Relaxed surfaces of Zr3Te (I-4)

Miller indices refer to the conventional cell with roughly a = 11.4 Å, c = 5.7 Å. A slab's termination, or an adsorbate's site, needn't be the most stable one. Unless it was free, the lattice is the bulk crystal's, which may come from another functional.

A (110) slab with N added as an adsorbate (NTe4Zr12), relaxed in r2SCAN with the first 8 atoms held:
17
Lattice="5.6647 0 0 2.8324 8.0549 0 0 0 21.4883" pbc="T T F"
Te 4.086 6.111 6.402
Zr 5.809 3.776 6.63
Zr 6.959 6.63 6.699
Zr 1.457 0.914 7.079
Te 4.266 1.438 7.237
Zr 2.671 3.931 7.989
Zr 2.868 7.248 9.207
Zr 5.874 5.522 9.338
Zr 5.914 2.523 9.657
Zr 2.884 0.794 9.824
Zr 2.678 4.111 11.111
Te 4.346 6.627 11.647
Zr 7.151 7.057 12.06
Zr 1.13 1.326 12.291
Zr 5.641 4.229 12.496
N 7.38 5.119 12.711
Te 3.923 1.828 12.847
